Relaxed surfaces of AuTh2As2Pa (P-3m1)

Miller indices refer to the conventional cell with roughly a = 4.2 Å, c = 10.3 Å. A slab's termination, or an adsorbate's site, needn't be the most stable one. Unless it was free, the lattice is the bulk crystal's, which may come from another functional.

A (0001) slab (4 As, 2 Au, 2 Pa and 4 Th atoms, net moment 0.6 μB), relaxed in r2SCAN+rVV10 with the first 6 atoms held:
12
Lattice="4.1252 0 0 -2.0626 3.5726 0 0 0 35.1977" pbc="T T F"
As 0 2.382 12.941
Th 2.063 1.191 14.744
Au 0 0 16.647
Th 0 2.382 18.551
As 2.063 1.191 20.353
Pa 0 0 22.017
Th 0 2.382 7.964
As 2.063 1.191 9.64
Pa 0 0 11.273
As 0 2.382 23.661
Th 2.063 1.191 25.407
Au 0 0 27.229

A (01-13) slab (20 As, 10 Au, 10 Pa and 20 Th atoms, net moment 2.1 μB), relaxed in r2SCAN+rVV10:
60
Lattice="4.1252 0 0 0 30.3465 0 0 0 28.2644" pbc="T T F"
Au 0 30.176 7.949
Th 2.063 28.03 8.547
As 2.063 10.716 8.601
Th 0 12.774 8.648
As 0 25.938 8.578
As 2.063 6.724 9.329
As 0 21.929 9.29
Pa 2.063 24.015 9.333
Pa 0 8.81 9.366
Th 0 4.646 9.908
Th 2.063 19.852 9.868
Au 2.063 2.404 10.121
Au 0 17.617 10.187
Th 2.063 15.405 10.752
Th 0 0.286 10.868
As 2.063 28.542 11.346
As 0 13.372 11.39
Pa 2.063 11.337 11.615
Pa 0 26.509 11.59
As 0 9.352 12.145
As 2.063 24.521 12.12
Th 2.063 7.208 12.406
Th 0 22.38 12.376
Au 0 5.024 12.834
Au 2.063 20.193 12.798
Th 2.063 2.848 13.186
Th 0 18.013 13.175
As 2.063 15.908 13.738
As 0 0.751 13.804
Pa 0 13.895 14.132
Pa 2.063 29.069 14.132
As 2.063 11.883 14.526
As 0 27.04 14.46
Th 0 9.778 15.09
Th 2.063 24.943 15.078
Au 0 22.767 15.431
Au 2.063 7.597 15.467
Th 0 5.411 15.888
Th 2.063 20.583 15.858
As 2.063 3.269 16.144
As 0 18.439 16.119
Pa 2.063 16.454 16.649
Pa 0 1.282 16.675
As 0 14.418 16.875
As 2.063 29.595 16.919
Th 0 27.505 17.396
Th 2.063 12.386 17.512
Au 0 10.174 18.077
Au 2.063 25.387 18.143
Th 2.063 7.939 18.396
Th 0 23.145 18.356
Pa 2.063 3.775 18.931
Pa 0 18.981 18.898
As 2.063 21.067 18.935
As 0 5.862 18.974
Th 0 15.017 19.616
As 0 1.852 19.686
As 2.063 17.075 19.664
Th 2.063 30.107 19.718
Au 0 27.962 20.315
